Relaxed point defects in Ti2NbC3 (Pnma)

Each is one defect in a periodic cell, named by the atoms that it adds and removes. Nearby atoms may have rearranged, and its site needn't be the most stable one. Unless it was free, the lattice is the bulk crystal's, which may come from another functional.

Se in place of one C atom (C47Nb16SeTi32), relaxed in r2SCAN:
96
Lattice="-6.1997 -8.7732 0 6.1997 -8.7732 0 6.1997 0 9.2964" pbc="T T T"
Ti 0.786 -16.448 0.749
C 0.759 -14.246 0.785
Nb -2.316 -12.061 0.789
Ti 0.776 -12.059 0.771
Nb 3.883 -12.063 0.789
C -2.301 -9.872 0.787
C 0.759 -9.873 0.791
C 3.896 -9.874 0.792
Nb -2.327 -7.675 0.771
Ti 0.779 -7.675 0.794
Nb 3.87 -7.675 0.812
C -2.301 -5.478 0.787
C 0.759 -5.477 0.791
C 3.896 -5.476 0.792
Ti 0.776 -3.291 0.771
C 0.759 -1.104 0.785
Ti -0.781 -14.229 2.296
Ti 2.333 -14.249 2.327
C -0.772 -12.06 2.327
C 2.328 -12.056 2.316
Ti -3.867 -9.874 2.327
Ti -0.752 -9.885 2.3
Ti 2.333 -9.877 2.339
Ti 5.418 -9.894 2.296
C -3.875 -7.675 2.321
C -0.742 -7.675 2.298
C 2.329 -7.675 2.319
C 5.391 -7.675 2.295
Ti -0.752 -5.466 2.3
Ti 2.333 -5.473 2.339
C -0.772 -3.291 2.327
C 2.328 -3.295 2.316
Ti -2.192 -7.675 3.723
Nb 6.847 -7.675 3.701
Nb 0.777 -12.043 3.847
Nb 0.777 -3.307 3.847
C 0.793 -14.248 3.852
C 3.865 -14.245 3.857
Ti 3.883 -12.044 3.864
C -2.335 -9.879 3.857
C 0.802 -9.868 3.857
C 3.855 -9.872 3.858
C 6.993 -9.876 3.852
Nb 0.814 -7.675 3.862
Ti 3.842 -7.675 3.875
C 0.802 -5.483 3.857
C 3.855 -5.478 3.858
Ti 3.883 -3.306 3.864
Nb 5.423 -14.254 5.438
Ti 2.337 -14.046 5.415
C 5.406 -12.06 5.437
C 2.346 -12.018 5.437
Ti 8.537 -10.077 5.415
Nb -0.777 -9.869 5.438
Ti 2.334 -9.859 5.418
Nb 5.41 -9.869 5.432
C -0.782 -7.675 5.443
C 2.346 -7.675 5.438
C 5.397 -7.675 5.434
Ti 2.334 -5.491 5.418
Nb 5.409 -5.481 5.432
C 2.346 -3.332 5.437
C 5.406 -3.29 5.437
Se 8.568 -7.675 5.477
C 3.885 -14.244 6.985
Ti 6.957 -12.075 6.996
Ti 3.882 -12.044 6.974
C 0.78 -9.873 6.971
C 3.872 -9.871 6.977
C 6.968 -9.877 6.975
Ti 0.806 -7.675 6.986
Ti 3.84 -7.675 6.961
C 0.78 -5.477 6.971
C 3.872 -5.479 6.977
C 6.968 -5.473 6.976
Ti 3.882 -3.306 6.974
Ti 6.957 -3.275 6.996
C 3.885 -1.107 6.985
Ti 4.06 -16.448 7.145
Ti 6.815 -7.675 7.136
C 5.489 -16.448 8.544
Ti 5.451 -14.229 8.544
C 2.304 -12.058 8.511
C 5.443 -12.061 8.507
C 8.504 -12.065 8.511
Nb 2.315 -9.878 8.507
Ti 5.418 -9.887 8.54
Nb 8.516 -9.87 8.521
C 2.307 -7.675 8.507
C 5.408 -7.675 8.537
C 8.499 -7.675 8.506
Nb 2.315 -5.472 8.507
Ti 5.418 -5.463 8.54
Nb 8.516 -5.48 8.521
C 5.443 -3.289 8.507
Ti 5.451 -1.121 8.544
